Relaxed surfaces of SrPbLa8Si6O26 (P3)

Miller indices refer to the conventional cell with roughly a = 9.7 Å, c = 7.3 Å. A slab's termination, or an adsorbate's site, needn't be the most stable one. Unless it was free, the lattice is the bulk crystal's, which may come from another functional.

A (01-11) slab (16 La, 52 O, 2 Pb, 12 Si and 2 Sr atoms), relaxed in r2SCAN with the first 38 atoms held:
84
Lattice="9.7186 0 0 -4.8593 11.1171 0 0 0 27.5649" pbc="T T F"
O 4.546 4.344 11.741
Si 2.793 9.961 11.712
O -1.728 9.708 11.912
O 1.998 5.994 11.977
Sr 4.859 6.889 11.969
O 7.56 0.443 12.061
Si 5.976 3.733 12.222
O 1.414 9.296 12.268
O 0 3.529 12.369
O -0.843 7.201 12.396
O 4.111 9.275 12.362
La 2.316 3.493 12.485
La 4.859 0.203 12.809
O 6.882 4.894 12.926
Si -1.667 8.484 12.986
O 5.816 2.461 13.222
O 0.761 0.46 13.319
O -3.143 8.006 13.457
La 8.471 2.092 13.694
La 1.249 7.395 13.868
O 3.134 1.453 14.091
O -0.77 9.029 14.246
O 3.891 7.025 14.304
Si 1.654 0.995 14.585
O 2.814 4.616 14.626
La 4.859 9.262 14.719
La -2.311 6.002 15.07
O 5.628 0.198 15.174
O 0.838 2.274 15.187
O 0 5.978 15.207
O 8.335 0.197 15.32
Si 3.733 5.775 15.324
O 2.169 9.047 15.501
Pb 4.859 2.568 15.55
O 7.748 3.511 15.58
O -3.163 10.904 15.674
O 5.173 5.189 15.811
Si 2.088 10.647 15.849
O 5.328 6.828 7.927
La 3.764 8.471 8.513
O -1.83 7.697 8.632
O 4.527 2.244 8.864
Si 6.43 7.278 9.066
O -1.825 10.961 9.193
La 4.584 4.489 9.317
O -0.273 0.898 9.558
Si 3.921 1.058 9.808
La 7.35 1.285 9.764
O 0.535 6.301 9.761
O 3.257 6.71 9.787
O 5.63 8.564 9.801
Pb -0.433 8.982 9.802
O 2.371 4.331 10.02
O 6.426 6.037 10.144
O 2.836 9.845 10.06
O 5.271 0.341 10.428
Si 1.952 5.877 10.356
O 6.814 3.331 10.853
La -3.695 10.909 10.858
O 3.078 1.553 11.141
La -1.097 5.231 11.133
O -3.182 7.895 16.358
La 1.08 4.255 16.454
O 2.833 6.241 16.645
La -1.318 9.709 16.753
Si 7.712 3.539 17.215
O 4.475 9.232 17.191
O 3.225 3.512 17.438
Sr 0.097 0.649 17.521
O 2.322 10.872 17.469
O 3.902 0.919 17.591
O 7.328 5.095 17.573
O 6.444 2.674 17.798
O -0.574 3.084 17.752
La 2.435 8.309 17.805
Si 5.766 8.355 17.756
La 5.114 4.86 18.266
O 0.432 9.342 18.298
Si 3.151 2.189 18.444
O -2.931 9.396 18.422
O 5.037 7.173 18.615
O 1.682 1.808 18.812
La 5.683 0.665 18.952
O 4.294 2.512 19.575

A (12-30) slab (32 La, 104 O, 4 Pb, 24 Si and 4 Sr atoms), relaxed in r2SCAN with the first 82 atoms held:
168
Lattice="7.263 0 0 0 25.713 0 0 0 30.3012" pbc="T T F"
O 3.153 21.396 12.183
O 0.558 21.238 12.288
O 3.153 0.496 12.439
Si 5.423 10.136 12.429
O 0.558 0.665 12.523
Si 5.423 4.502 12.524
O 4.115 3.52 12.631
La 5.466 20.588 12.643
O 5.349 24.309 12.596
O 1.83 23.58 12.738
O 6.715 3.542 12.8
La 5.466 1.298 12.909
O 1.83 5.922 12.938
O 5.349 8.579 12.891
Sr 0.031 12.856 13.043
La 3.663 12.856 13.043
Si 1.843 21.969 12.987
O 1.83 9.068 13.452
O 1.888 14.519 13.484
La 1.799 3.513 13.569
O 5.349 5.681 13.641
La 5.466 16.684 13.576
O 5.459 11.169 13.686
La 3.562 7.347 14.103
Pb 7.182 7.347 14.103
O 5.459 14.257 14.182
La 1.799 18.909 14.231
Si 5.423 23.932 14.175
O 1.888 11.642 14.262
O 0.558 16.666 14.317
O 5.459 22.326 14.441
O 3.153 16.678 14.506
La 1.799 25.331 14.509
Si 1.843 15.695 14.6
O 6.715 19.56 14.641
O 1.888 21.591 14.563
Si 1.843 10.088 14.722
O 4.115 19.718 14.706
O 6.715 24.65 14.868
O 4.115 24.515 14.972
O 1.888 1.837 15.163
O 5.401 1.837 15.163
O 3.153 4.866 15.364
O 0.558 4.709 15.469
O 3.153 9.679 15.62
Si 5.423 19.319 15.61
O 0.558 9.848 15.705
Si 5.423 13.685 15.706
La 5.466 4.058 15.824
O 5.349 7.78 15.777
O 4.115 12.703 15.812
O 1.83 7.05 15.92
O 6.715 12.726 15.981
La 5.466 10.481 16.09
O 1.83 15.105 16.119
O 5.349 17.763 16.072
Si 1.843 5.44 16.168
Sr 0.031 22.04 16.224
La 3.663 22.04 16.224
O 1.83 18.251 16.633
O 1.888 23.703 16.666
La 5.466 0.154 16.757
La 1.799 12.696 16.75
O 5.349 14.864 16.822
O 5.459 20.352 16.867
La 3.562 16.53 17.284
Pb 7.182 16.53 17.284
La 1.799 2.38 17.412
Si 5.423 7.402 17.356
O 1.888 20.826 17.443
O 5.459 23.44 17.363
O 0.558 0.136 17.498
O 5.459 5.796 17.622
O 3.153 0.148 17.687
O 1.888 5.061 17.744
La 1.799 8.801 17.69
O 6.715 3.03 17.822
Si 1.843 24.878 17.781
O 4.115 3.189 17.887
Si 1.843 19.271 17.903
O 6.715 8.12 18.049
O 4.115 7.985 18.153
O 5.676 21.797 8.013
O 4.158 2.051 8.47
O 6.818 1.312 8.596
Pb 0.069 24.816 8.816
O 5.356 9.145 9.121
Si 5.303 1.189 9.209
O 3.281 12.057 9.221
Si 5.427 21.035 9.342
O 0.689 11.628 9.362
La 5.495 11.388 9.462
O 4.095 19.93 9.473
O 1.648 14.263 9.65
O 5.194 15.639 9.563
O 5.12 25.317 9.559
Si 1.889 12.662 9.788
La 5.351 17.956 9.841
O 6.681 19.92 9.781
Sr 0.031 3.438 10.054
La 3.608 3.567 10.09
O 1.795 25.385 10.292
O 1.818 5.196 10.366
La 5.491 7.634 10.547
La 1.765 20.083 10.47
O 5.402 2.043 10.636
O 5.236 22.006 10.655
O 1.888 2.323 11.016
O 5.464 5.03 10.952
La 1.784 9.866 11.022
Si 5.379 14.861 10.96
O 0.589 7.513 11.105
O 5.505 13.245 11.148
La 3.782 23.88 11.057
O 3.168 7.433 11.266
La 1.784 15.766 11.302
Si 1.834 6.484 11.372
Si 1.814 0.745 11.514
O 6.749 10.36 11.536
O 1.928 12.392 11.469
O 4.103 10.522 11.572
O 1.81 18.21 11.583
O 6.691 15.54 11.723
O 4.079 15.266 11.916
O 5.241 18.318 12.003
O 2.124 11.025 18.337
O 3.193 14.127 18.363
O 5.431 11.179 18.74
O 3.165 18.829 18.74
Si 5.472 3.011 18.849
O 0.647 13.615 18.804
O 0.512 19.02 18.788
O 5.322 16.893 18.861
Si 5.374 22.883 18.926
O 4.089 21.847 18.958
La 5.463 13.689 19.066
La 3.581 5.487 19.207
O 6.648 21.878 19.212
O 1.733 16.053 19.268
La 5.469 19.578 19.269
O 1.876 24.319 19.333
Si 1.955 14.454 19.421
O 5.431 1.469 19.468
O 1.905 7.304 19.66
O 1.718 1.702 19.772
La 5.388 9.333 19.835
La 1.757 21.831 19.772
O 5.209 24.126 19.943
O 5.501 4.17 19.977
La 3.607 0.078 20.242
O 0.416 9.467 20.453
La 1.79 11.445 20.457
Si 5.378 16.725 20.56
O 2.443 4.142 20.738
O 5.658 15.124 20.739
Pb 7.135 0.763 20.826
O 2.331 13.663 20.783
Si 1.575 8.299 20.925
La 1.764 18.034 20.855
O 2.914 9.338 21.008
O 6.56 17.781 20.951
Sr 0.274 5.201 21.075
O 3.97 17.298 21.103
Si 2.058 2.629 21.163
O 1.936 20.26 21.166
O 0.556 2.718 21.805
O 3.148 1.67 21.853
O 0.947 7.387 22.06

A (3-2-11) slab (32 La, 104 O, 4 Pb, 24 Si and 4 Sr atoms), relaxed in r2SCAN with the first 74 atoms held:
168
Lattice="12.1327 0 0 -4.8034 16.8043 0 0 0 29.0243" pbc="T T F"
Sr 3.418 7.282 12.093
Si 5.78 1.399 12.196
O 0.659 2.047 12.305
O 4.894 16.11 12.296
La -0.532 6.208 12.463
La 5.197 13.653 12.538
O 0.088 13.763 12.585
O 2.745 14.053 12.643
O 7.605 15.105 12.603
O 4.266 4.957 12.802
Si 1.516 13.003 12.809
O -0.939 10.909 12.851
O 4.351 1.604 12.975
La 8.749 3.442 12.987
Si -3.669 13.752 12.956
La -1.138 15.875 12.957
La 2.475 3.24 13.114
O 6.866 5.08 13.12
La 7.549 7.604 13.144
Si -2.03 9.74 13.157
O 6.941 1.754 13.281
Si 4.891 10.464 13.307
O 7.366 12.594 13.287
O -1.182 8.383 13.508
O 3.681 9.395 13.462
O 6.32 9.707 13.545
La 1.244 9.801 13.55
La 11.754 0.467 13.648
O 10.547 4.647 13.809
O 1.532 7.355 13.779
Si 5.433 5.284 13.889
Pb 3.03 16.163 13.99
O 1.528 12.234 14.244
O -2.64 13.994 14.186
O 5.385 6.859 14.315
O 9.764 1.646 14.512
O -2.875 10.092 14.508
O 4.825 11.632 14.457
O 2.039 0.075 14.565
O 1.464 4.856 14.683
O 4.742 14.515 14.826
O 0.502 16.275 14.788
Sr -0.93 12.318 15.007
Si 1.432 6.434 15.109
O 5.349 4.341 15.21
O 8.444 7.083 15.219
La 7.253 11.243 15.376
La 5.653 1.884 15.452
O 0.544 1.994 15.499
O 8.061 3.336 15.517
O 3.2 2.284 15.557
Si 1.971 1.234 15.723
O -0.081 9.993 15.716
O 6.845 15.945 15.765
Si 8.919 1.983 15.87
La -0.682 4.106 15.87
O 0.003 6.64 15.889
La 4.401 8.478 15.901
La -1.873 8.276 16.028
O 2.518 10.115 16.034
La 3.201 12.64 16.058
Si 5.755 14.776 16.07
O 7.822 0.825 16.201
O 2.593 6.79 16.195
Si 0.543 15.5 16.221
O 6.603 13.418 16.422
O -0.666 14.431 16.376
O 1.972 14.743 16.459
La -3.104 14.836 16.464
La 7.406 5.503 16.562
O 6.199 9.682 16.723
O -2.816 12.391 16.693
Si 1.085 10.32 16.803
Pb 3.485 4.395 16.904
La 3.342 7.403 8.271
O 6.234 14.29 8.357
O 5.507 6.752 8.786
O 1.723 8.924 8.813
O 9.337 6.268 9.082
O 5.405 11.647 9.056
O 1.134 4.036 9.202
Si 5.513 13.283 9.324
O 0.701 13.551 9.597
O 7.199 8.766 9.723
La 9.63 8.357 9.819
O 4.448 8.81 9.84
O 2.958 5.994 9.902
Si 5.856 7.894 9.907
O -0.487 10.06 9.858
La 3.29 11.017 10.033
O 4.011 13.506 10.035
O 3.762 16.733 9.96
Si 0.65 8.893 10.077
La -4.067 15.269 10.158
O 11.28 0.224 10.345
Si 2.143 4.608 10.296
La 2.158 15.127 10.286
La -0.36 2.684 10.384
Si 9.177 5.434 10.443
O -0.239 7.554 10.351
La 5.553 4.543 10.627
O 7.897 4.502 10.637
La -0.722 12.355 10.718
O 6.524 13.357 10.673
O 3.269 3.545 10.761
Pb 7.098 11.066 10.781
O 10.485 4.572 10.936
Si 9.742 0.298 10.963
O 5.958 2.384 10.956
O -2.23 16.076 11.032
O 1.676 9.085 11.347
O 5.844 7.161 11.374
O 9.759 1.822 11.578
O 9.201 6.659 11.612
O -2.851 13.325 11.597
O 1.338 4.958 11.706
O 1.676 11.783 11.736
O 4.875 11.187 11.854
O 1.089 16.59 11.906
O 9.068 9.428 11.959
O 2.022 0.508 17.186
O 9.921 2.24 17.155
O 1.004 11.873 17.27
O 0.419 16.622 17.413
O 4.983 15.27 17.468
O 9.76 5.135 17.632
O 0.994 4.473 17.677
O 5.488 6.888 17.695
Sr 11.755 0.622 17.79
O 5.268 2.642 17.822
O -2.617 9.857 17.838
O 0.746 9.315 18.087
Si -2.826 11.523 18.067
O 4.342 12.431 18.051
La 2.834 16.192 18.228
La 1.225 6.903 18.256
O 7.683 15.241 18.397
O 8.316 7.093 18.573
La 7.123 9.217 18.603
La 0.071 13.622 18.64
O -1.165 7.294 18.691
O 7.791 11.526 18.683
Si 9.719 6.28 18.825
O 7.139 4.213 18.919
O 3.267 7.735 18.883
La 6.128 13.357 18.856
La 3.51 0.589 18.979
O -1.946 14.924 18.969
Si 6.256 2.817 19.092
Si 1.001 3.73 19.133
Si 4.713 7.117 19.138
O -1.586 11.823 19.081
La 9.432 3.233 19.206
O 7.472 1.719 19.269
O 2.393 2.832 19.276
O -0.345 2.866 19.328
Pb -0.931 9.652 19.531
O 1.566 14.933 19.525
Si -3.437 15.214 19.724
O 4.626 5.693 19.986
O 5.763 7.983 20.065
O 1.367 4.966 20.167
O 9.518 5.443 20.208
O -3.169 16.776 20.154
O 5.267 2.823 20.418
Sr 7.113 5.972 20.494
O 7.988 14.138 20.643
La 3.436 4.083 20.9

A (11-20) slab (24 La, 78 O, 3 Pb, 18 Si and 3 Sr atoms), relaxed in r2SCAN with the first 68 atoms held:
126
Lattice="7.263 0 0 0 16.8331 0 0 0 32.2404" pbc="T T F"
La 1.799 0.108 12.153
La 5.466 8.313 12.386
O 4.115 10.548 12.533
Si 5.423 11.532 12.614
O 6.715 0.67 12.679
O 6.715 10.538 12.703
O 4.115 0.813 12.773
O 1.888 2.679 12.986
O 5.459 3.424 13.005
Si 5.423 5.05 13.047
O 1.83 12.849 13.288
La 1.799 10.364 13.453
Si 5.423 0.25 13.585
La 1.799 6.361 13.64
O 5.349 15.467 13.745
O 4.115 5.472 13.941
O 6.715 5.625 13.864
O 5.349 12.479 13.934
O 1.83 15.841 14.388
Sr 0.031 2.806 14.702
La 3.663 2.806 14.702
O 1.888 8.417 14.702
O 5.401 8.417 14.702
La 3.562 14.028 14.702
Pb 7.182 14.028 14.702
O 5.459 1.027 15.015
O 1.888 4.355 15.45
O 0.558 11.179 15.545
O 3.153 11.354 15.472
O 1.888 1.383 15.67
La 5.466 10.474 15.77
Si 1.843 16.603 15.828
La 5.466 6.463 15.949
O 5.459 3.966 16.086
Si 1.843 11.765 16.369
O 1.83 13.393 16.43
O 5.349 14.137 16.427
O 3.153 16.031 16.633
O 0.558 6.305 16.673
O 0.558 16.182 16.747
Si 1.843 5.299 16.768
O 3.153 6.281 16.861
La 1.799 8.525 17.013
La 5.466 16.73 17.246
O 4.115 2.131 17.392
Si 5.423 3.116 17.473
O 6.715 9.086 17.539
O 6.715 2.122 17.563
O 4.115 9.229 17.632
O 1.888 11.095 17.845
O 5.459 11.84 17.865
Si 5.423 13.467 17.907
O 1.83 4.432 18.148
La 1.799 1.947 18.312
Si 5.423 8.667 18.444
La 1.799 14.778 18.499
O 5.349 7.051 18.604
O 6.715 14.041 18.723
O 5.349 4.062 18.793
O 4.115 13.889 18.8
O 1.83 7.425 19.247
O 1.888 0 19.561
O 5.401 0 19.561
La 3.562 5.611 19.561
Pb 7.182 5.611 19.561
Sr 0.031 11.222 19.561
La 3.663 11.222 19.561
O 5.459 9.444 19.874
O 6.804 9.293 8.281
O 4.076 9.643 8.288
Si 5.385 8.826 8.816
O 5.176 7.196 9.074
O 1.864 7.18 9.464
Pb 7.145 5.966 9.802
Sr 0.021 10.954 9.944
La 3.628 11.012 10.019
La 3.562 5.649 10.059
O 5.316 16.746 10.151
O 5.39 9.471 10.389
O 1.857 12.593 10.615
O 0.812 2.267 10.69
O 3.382 3.214 10.668
Si 1.809 8.045 10.839
O 1.859 9.654 10.818
La 5.587 1.952 10.958
O 5.451 12.358 11.164
La 5.477 14.943 11.306
Si 1.895 3.241 11.43
O 1.582 4.866 11.39
O 5.373 5.706 11.544
O 0.429 7.557 11.584
O 3.076 7.482 11.726
O 0.591 14.737 11.727
Si 1.836 13.661 11.845
O 3.138 14.677 11.892
O 3.175 2.969 20.122
O 1.869 12.932 20.294
O 0.621 2.522 20.431
O 1.878 9.844 20.485
La 5.448 2.256 20.595
Si 1.836 8.231 20.659
O 5.459 12.195 20.673
La 5.39 14.537 21.037
O 5.37 5.884 21.109
Si 1.937 3.197 21.219
O 1.793 4.81 21.305
O 3.172 7.656 21.384
O 0.494 7.798 21.453
O 0.486 14.853 21.564
La 1.707 0.071 21.744
Si 1.788 13.802 21.709
O 3.025 14.936 21.661
La 5.473 8.272 22.109
O 4.101 10.642 22.249
Si 5.411 11.646 22.274
O 5.583 3.602 22.374
O 6.651 10.578 22.445
O 2.238 2.205 22.451
Si 5.416 5.201 22.681
O 1.761 12.857 22.973
O 5.379 13.076 22.969
La 1.777 10.521 23.075
O 6.658 6.023 23.341
La 1.798 6.482 23.325
O 4.036 5.708 23.354
O 1.926 8.575 24.027

A (22-41) slab (40 La, 130 O, 5 Pb, 30 Si and 5 Sr atoms), relaxed in r2SCAN with the first 108 atoms held:
210
Lattice="16.8331 0 0 8.4165 15.3173 0 0 0 30.0643" pbc="T T F"
O 13.889 0.578 12.03
O 12.772 5.832 12.196
O 19.512 13.48 12.229
Pb 5.611 3.728 12.281
Sr 11.222 3.834 12.317
O 4.062 1.746 12.428
O 5.72 9.425 12.368
O 7.051 1.686 12.607
O 19.77 7.039 12.577
O 12.382 9.42 12.726
Si 8.667 1.706 12.782
O 7.765 11.871 12.848
O 14.041 3.019 12.928
O 16.833 5.595 12.906
La 14.879 9.384 12.858
O 14.722 11.847 12.919
La 18.89 9.328 13.028
La 16.941 13.132 12.99
O 9.229 0.208 13.137
O 7.425 5.44 13.185
Si 13.715 13.096 13.236
Si 13.467 1.535 13.292
O 11.84 1.555 13.343
O 2.131 0.132 13.365
La 5.611 7.182 13.437
La 11.222 7.279 13.469
Si 20.181 12.969 13.615
O 21.809 12.976 13.553
O 14.698 14.368 13.564
Si 3.116 1.398 13.703
O 9.444 9.081 13.742
O 24.448 14.295 13.78
La 16.73 1.366 13.933
La 14.778 5.174 13.884
O 2.122 2.651 14.028
O 16.833 8.927 14.02
O 19.596 11.489 13.989
O 9.086 2.644 14.051
La 18.78 5.115 14.062
Si 8.186 12.797 14.128
O 4.432 5.091 14.228
O 13.889 7.466 14.334
O 9.799 12.79 14.292
O 11.095 5.05 14.533
O 12.772 12.72 14.5
Pb 22.444 10.616 14.585
Sr 11.222 10.722 14.621
O 14.137 0.996 14.672
O 20.895 8.634 14.732
O 7.051 8.574 14.912
O 19.77 13.927 14.881
O 3.966 0.991 15.03
Si 8.667 8.594 15.087
La 6.463 0.955 15.162
O 6.305 3.418 15.223
O 16.182 3.441 15.152
O 14.041 9.907 15.232
O 16.833 12.483 15.21
La 10.474 0.898 15.332
La 8.525 4.702 15.295
O 9.229 7.096 15.442
Si 5.299 4.666 15.54
O 7.425 12.328 15.489
O 11.84 8.443 15.648
Si 13.467 8.423 15.596
O 18.965 7.019 15.669
La 22.444 14.07 15.741
La 11.222 14.167 15.773
Si 11.765 4.54 15.919
O 13.393 4.546 15.857
O 6.281 5.938 15.868
O 1.027 0.651 16.046
Si 19.949 8.286 16.007
O 16.031 5.866 16.084
La 16.73 8.254 16.237
La 14.778 12.062 16.188
O 8.417 0.498 16.324
O 11.179 3.06 16.293
O 18.955 9.539 16.332
Si 16.603 4.368 16.432
O 9.086 9.531 16.355
La 18.78 12.003 16.366
O 21.265 11.979 16.532
O 18.216 4.36 16.596
O 13.889 14.354 16.638
O 4.355 4.291 16.804
O 11.095 11.938 16.837
Pb 14.028 2.187 16.889
Sr 2.806 2.293 16.925
O 12.479 0.205 17.037
O 14.137 7.884 16.976
O 15.467 0.145 17.216
O 11.354 5.497 17.185
O 20.799 7.879 17.334
Si 0.25 0.164 17.391
O 5.625 1.478 17.536
O 8.417 4.053 17.514
La 6.463 7.843 17.466
O 6.305 10.305 17.527
O 16.182 10.329 17.456
La 10.474 7.786 17.636
La 8.525 11.59 17.599
O 9.229 13.984 17.746
O 15.841 3.899 17.793
Si 22.132 11.554 17.845
Si 13.467 15.311 17.9
O 3.424 0.014 17.952
O 18.965 13.907 17.974
O 13.223 2.951 8.398
O 15.993 13.463 8.454
O 8.542 7.068 8.637
O 10.705 1.709 8.867
O 18.088 10.455 9.08
Si 11.855 2.886 9.169
La 19.661 8.754 9.227
La 8.773 2.736 9.313
O 10.797 4.185 9.353
La 6.605 6.892 9.409
O 7.528 0.708 9.576
La 10.631 6.632 9.607
Si 16.494 14.42 9.603
O 12.88 6.702 9.69
O 5.31 8.97 9.712
Pb 14.274 11.934 9.707
O 19.537 6.652 9.865
O 18.097 14.381 9.968
Sr 19.322 12.281 10.147
O 12.536 10.468 10.231
O 15.549 10.205 10.276
Si 17.138 10.138 10.386
La 14.784 2.598 10.603
O 7.706 4.859 10.552
O 14.85 5.017 10.649
O 22.404 11.548 10.643
O 12.288 2.455 10.71
O 17.685 8.622 10.8
O 8.519 13.757 10.771
La 16.954 6.203 10.902
Si 13.779 6.262 10.942
O 10.54 8.671 11.019
Si 21.927 10.045 10.975
O 20.269 10.052 11.04
O 15.722 13.891 11.006
La 11.156 0.442 11.247
O 4.933 5.979 11.202
Si 20.128 6.051 11.295
La 5.699 0.222 11.363
O 9.436 2.226 11.45
Si 11.587 9.93 11.374
O 7.602 7.368 11.496
O 14.87 7.372 11.474
O 19.305 4.725 11.617
O 17.635 11.125 11.606
La 23.334 13.633 11.642
O 16.478 1.94 11.739
Si 8.175 5.835 11.8
La 8.445 9.813 11.806
O 9.788 5.882 11.892
O 10.481 11.075 11.881
La 10.304 13.523 11.926
O 12.854 13.592 11.913
O 23.221 12.823 18.031
La 14.231 5.602 18.104
La 19.548 5.782 18.059
O 13.364 11.286 18.092
O 8.54 7.401 18.286
O 17.865 7.673 18.344
Si 11.712 11.423 18.27
O 12.983 3.586 18.438
O 15.985 12.726 18.398
La 16.872 14.977 18.354
Si 19.978 15.146 18.37
O 10.412 1.061 18.512
La 6.13 3.723 18.543
O 17.447 1.171 18.612
O 10.924 10.082 18.644
La 10.607 3.458 18.676
Si 16.613 11.196 18.77
O 18.171 11.21 18.894
O 2.479 3.468 19.053
O 5.441 5.805 19.081
O 21.17 11.307 19.056
Pb 14.22 9.07 19.211
O 14.256 14.761 19.235
Sr 19.845 9.413 19.276
O 15.531 7.305 19.412
O 11.707 12.558 19.485
La 23.168 14.794 19.628
O 17.518 5.518 19.75
Si 17.148 7.124 19.723
O 5.593 8.299 19.714
O 20.864 14.909 19.654
O 14.537 1.933 19.905
La 16.884 3.258 19.874
O 20.143 6.996 19.943
La 14.012 12.628 19.937
Si 13.505 3.218 20.008
O 15.586 10.792 20.006
La 10.273 14.814 19.995
O 4.797 2.948 20.221
O 14.545 4.469 20.246
Si 4.973 6.924 20.221
Si 3.195 2.954 20.47
O 12.029 3.178 20.645
O 8.25 14.352 20.632
O 2.51 1.511 20.815
O 17.732 7.747 21.084
O 2.577 4.013 21.57
O 4.863 6.477 21.769
La 19.401 6.208 21.943

A (10-12) slab (32 La, 104 O, 4 Pb, 24 Si and 4 Sr atoms), relaxed in r2SCAN with the first 86 atoms held:
168
Lattice="9.7186 0 0 0 18.3331 0 0 0 31.0271" pbc="T T F"
O 5.629 9.157 12.203
O 7.79 11.489 12.245
La 8.657 5.477 12.316
La 6.106 14.565 12.389
O 8.761 13.979 12.515
Sr 4.859 0.314 12.619
La 0 9.481 12.619
O 4.545 4.513 12.765
O 2.69 10.279 12.767
O 0.843 0.562 13.085
Si 5.985 3.819 13.079
O 4.859 12.745 13.104
La 2.544 12.866 13.122
La 2.311 3.491 13.173
O 0 3.625 13.212
Si 8.602 12.524 13.223
O 4.021 15.829 13.204
O 2.159 6.087 13.528
La 4.859 6.864 13.637
O 0.313 11.825 13.563
Pb 0 16.027 13.627
O 5.827 2.356 13.76
La 8.47 1.802 13.902
La 5.928 10.882 13.978
O 6.79 4.863 14.056
O 8.957 7.211 14.091
O 3.143 1.166 14.273
Si 2.771 9.893 14.358
Si 1.667 0.533 14.497
O 8.022 9.624 14.513
O 6.83 15.642 14.489
O 7.696 12.651 14.575
O 4.091 8.995 14.665
O 1.384 9.127 14.727
O 8.305 17.866 14.914
O 5.607 17.96 14.937
Si 8.064 8.117 15.125
O 2.045 14.302 15.067
O 1.728 17.366 15.13
O 2.861 11.317 15.15
O 6.585 7.473 15.322
Si 6.925 17.075 15.27
O 0.77 1.43 15.537
O 2.93 3.762 15.579
La 1.247 6.837 15.724
La 3.798 16.082 15.651
O 3.902 6.251 15.849
La 4.859 1.753 15.954
Sr 0 10.919 15.953
O 7.549 2.551 16.102
O 9.404 15.118 16.1
O 0 5.017 16.438
O 5.702 11.167 16.42
Si 1.126 14.424 16.414
La 7.403 5.138 16.457
O 8.88 8.101 16.538
La 7.17 14.096 16.508
O 4.859 14.231 16.546
Si 3.742 4.796 16.557
O 5.172 4.097 16.897
O 7.018 16.692 16.862
Pb 4.859 8.299 16.962
La 0 17.47 16.972
O 0.968 12.961 17.094
La 3.61 12.408 17.236
La 1.068 3.154 17.313
O 1.931 15.468 17.39
O 4.098 17.816 17.425
O 8.003 11.771 17.607
Si 7.631 2.165 17.693
O 3.163 1.896 17.847
O 1.971 7.914 17.823
Si 6.526 11.139 17.831
O 2.837 4.923 17.91
O 8.95 1.267 18
O 6.243 1.399 18.062
O 3.446 10.138 18.249
O 0.748 10.232 18.271
O 6.905 6.574 18.401
Si 3.205 0.389 18.459
O 7.72 3.59 18.485
O 6.587 9.638 18.464
Si 2.066 9.348 18.604
O 1.725 18.078 18.656
O 5.629 12.035 18.871
O 7.79 14.367 18.914
O 6.352 12.676 8.176
O 8.355 14.705 8.285
O 5.613 15.15 8.414
Si 6.897 14.151 8.647
O 2.451 11.348 8.745
O 3.008 0.789 9.026
La 4.062 13.029 9.136
O 4.446 3.212 9.32
O 9.457 12.038 9.412
La 4.947 17.131 9.392
O 7.333 18.058 9.459
O 5.717 8.585 9.742
Si 1.23 11.517 9.821
Si 3.841 1.845 9.933
La 7.292 2.125 9.901
La 7.219 11.12 9.88
O 9.432 2.05 10.013
La 9.522 14.371 10.236
Pb 4.335 5.223 10.254
O 7.074 13.849 10.303
O 5.195 1.013 10.365
O 4.956 11.47 10.353
La 1.129 0.503 10.611
La 3.652 9.576 10.583
O 1.14 10.121 10.629
O 1.807 12.788 10.741
O 4.03 14.899 10.775
O 7.999 8.964 11.023
Si 7.641 17.594 10.994
Si 6.529 8.293 11.12
O 9.038 16.77 11.146
O 2.213 5.043 11.162
O 3.153 17.305 11.162
O 2.968 2.049 11.322
O 6.284 16.767 11.42
O 3.357 7.379 11.638
O 6.573 6.757 11.724
O 0.601 7.14 11.662
O 6.944 3.677 11.758
Si 3.152 15.824 11.815
O 7.644 0.619 11.926
Si 2.035 6.48 11.938
O 1.681 15.208 12.085
La 8.606 8.367 18.908
La 6.044 17.42 18.93
La 0.006 12.429 19.201
O 8.543 16.926 19.242
Sr 4.778 3.309 19.374
O 2.619 13.176 19.407
O 4.536 7.32 19.606
O 0.645 3.157 19.716
O 4.934 15.462 19.724
La 2.667 15.71 19.665
O 4.064 0.213 19.826
La 2.35 6.298 19.765
O 0.046 6.564 19.789
Si 6.043 6.694 19.821
Si 8.544 15.457 19.901
O 0.344 14.866 20.13
Pb 0.266 0.866 20.329
O 2.141 9.006 20.254
La 5.057 9.784 20.334
La 8.52 4.816 20.41
O 6.072 5.215 20.488
O 6.834 7.864 20.636
La 6.032 13.65 20.624
O 2.92 4.186 20.726
O 8.983 10.193 20.686
Si 2.769 12.867 21.016
Si 1.549 3.422 21.154
O 8.215 12.612 21.248
O 4.04 11.942 21.332
O 7.78 15.347 21.338
O 1.361 12.09 21.43
O 1.699 1.922 21.709
O 2.672 14.323 21.735
O 6.525 10.721 21.809
Si 8.073 11.065 21.789
O 0.539 4.456 21.899
La 1.066 9.949 22.107
Sr 0.072 14.068 22.377
O 9.004 10.889 23.119
